Relaxed surfaces of TiSi (I41/amd)

Miller indices refer to the conventional cell with roughly a = 3.6 Å, c = 18.7 Å. A slab's termination, or an adsorbate's site, needn't be the most stable one. Unless it was free, the lattice is the bulk crystal's, which may come from another functional.

A (112) slab (20 Si and 20 Ti atoms), relaxed in r2SCAN:
40
Lattice="5.0262 0 0 0 9.6966 0 0 0 25.2164" pbc="T T F"
Si 4.935 2.455 7.248
Si 3.861 7.304 7.248
Ti 2.488 2.946 7.664
Ti 1.282 7.794 7.664
Si 1.256 0.614 7.9
Si 2.514 5.462 7.9
Ti 3.774 0.06 8.071
Ti 5.022 4.909 8.071
Si 2.457 1.678 9.796
Si 1.313 6.527 9.796
Ti 4.985 2.265 9.907
Ti 3.811 7.113 9.907
Ti 2.521 4.194 10.405
Ti 1.249 9.042 10.405
Si 0.005 4.723 10.594
Si 3.765 9.572 10.594
Si 5.023 1.072 12.217
Si 3.773 5.92 12.217
Ti 2.511 1.599 12.355
Ti 1.259 6.447 12.355
Ti 5.024 3.538 12.861
Ti 3.772 8.387 12.861
Si 2.509 4.065 12.999
Si 1.26 8.914 12.999
Si 2.518 0.414 14.622
Si 1.252 5.262 14.622
Ti 0.008 0.943 14.811
Ti 3.762 5.792 14.811
Ti 2.472 2.872 15.309
Ti 1.298 7.721 15.309
Si 4.97 3.459 15.42
Si 3.826 8.307 15.42
Ti 2.509 0.229 17.145
Ti 1.26 5.077 17.145
Si 3.769 4.523 17.317
Si 0 9.371 17.317
Ti 5.001 2.191 17.552
Ti 3.795 7.039 17.552
Si 2.422 2.682 17.968
Si 1.348 7.53 17.968

A (110) slab (20 Si and 20 Ti atoms), relaxed in r2SCAN:
40
Lattice="5.0262 0 0 -2.5131 9.3652 0 0 0 26.009" pbc="T T F"
Si 1.163 1.576 7.235
Si 1.35 7.789 7.235
Ti 3.763 0.931 7.504
Ti -1.25 8.434 7.504
Si 2.531 3.162 8.361
Si -0.018 6.204 8.361
Ti 0.015 3.622 8.653
Ti 2.499 5.743 8.653
Ti 1.224 0.997 9.85
Si 3.72 1.598 9.891
Si -1.207 7.767 9.891
Ti 1.289 8.369 9.85
Si -0.007 3.134 11.131
Ti 2.501 3.674 11.082
Ti 0.013 5.691 11.082
Si 2.52 6.231 11.131
Ti 3.767 1.002 12.387
Si 1.252 1.552 12.386
Si 1.261 7.813 12.386
Ti -1.254 8.363 12.387
Si 2.517 3.13 13.623
Ti 0.002 3.681 13.622
Ti 2.511 5.685 13.622
Si -0.004 6.235 13.623
Ti 1.269 1.009 14.927
Si 3.777 1.549 14.878
Si -1.263 7.817 14.878
Ti 1.244 8.357 14.927
Si 0.05 3.084 16.118
Si 2.463 6.281 16.118
Ti 2.546 3.686 16.159
Ti -0.033 5.679 16.159
Ti 3.755 1.06 17.356
Ti -1.242 8.305 17.356
Si 1.239 1.521 17.648
Si 1.274 7.844 17.648
Ti 0.007 3.752 18.505
Ti 2.506 5.614 18.505
Si 2.606 3.107 18.774
Si -0.093 6.258 18.774

A (001) slab (8 Si and 8 Ti atoms), relaxed in r2SCAN:
16
Lattice="3.5541 0 0 0 3.5541 0 0 0 31.4388" pbc="T T F"
Ti 0 0 7.573
Si 1.777 1.777 7.692
Si 0 1.777 9.483
Ti 1.777 0 10.014
Ti 0 1.777 12.055
Si 1.777 0 12.58
Si 1.777 1.777 14.169
Ti 0 0 14.713
Ti 1.777 1.777 16.726
Si 0 0 17.27
Si 1.777 0 18.859
Ti 0 1.777 19.384
Ti 1.777 0 21.424
Si 0 1.777 21.956
Si 0 0 23.747
Ti 1.777 1.777 23.866

A (114) slab (20 Si and 20 Ti atoms), relaxed in r2SCAN:
40
Lattice="5.0262 0 0 2.5131 10.6288 0 0 0 25.0307" pbc="T T F"
Si 1.319 5.245 7.272
Si 5.029 3.291 7.537
Ti 2.511 2.895 7.609
Ti 3.764 5.588 7.812
Si 2.405 9.871 8.331
Ti 6.295 7.415 8.643
Si 3.778 7.978 8.603
Ti 4.993 10.299 8.883
Ti 5.038 1.475 9.596
Si 3.845 3.902 9.62
Ti 1.318 4.431 9.819
Si 2.531 1.939 9.907
Si 4.972 8.597 10.689
Ti 3.758 6.202 10.768
Ti 2.476 9.107 10.926
Si 6.277 6.658 11.064
Ti 2.509 0.256 11.844
Si 1.268 2.714 11.772
Si 5.018 0.736 12.103
Ti 3.776 3.218 12.052
Si 2.505 7.449 12.927
Ti 1.263 4.967 12.979
Ti 5.022 7.929 13.187
Si 3.781 5.47 13.259
Si 3.764 1.526 13.966
Ti 2.476 9.707 14.105
Ti 1.245 1.983 14.263
Si 4.972 10.217 14.342
Si 5.044 6.246 15.124
Ti 3.831 3.754 15.212
Si 1.332 4.283 15.411
Ti 2.525 6.71 15.435
Ti 4.993 8.515 16.148
Si 1.265 0.207 16.427
Ti 3.782 0.77 16.387
Si 2.405 8.943 16.7
Ti 1.25 2.597 17.219
Ti 5.025 5.29 17.422
Si 2.516 4.894 17.493
Si 3.832 2.94 17.759
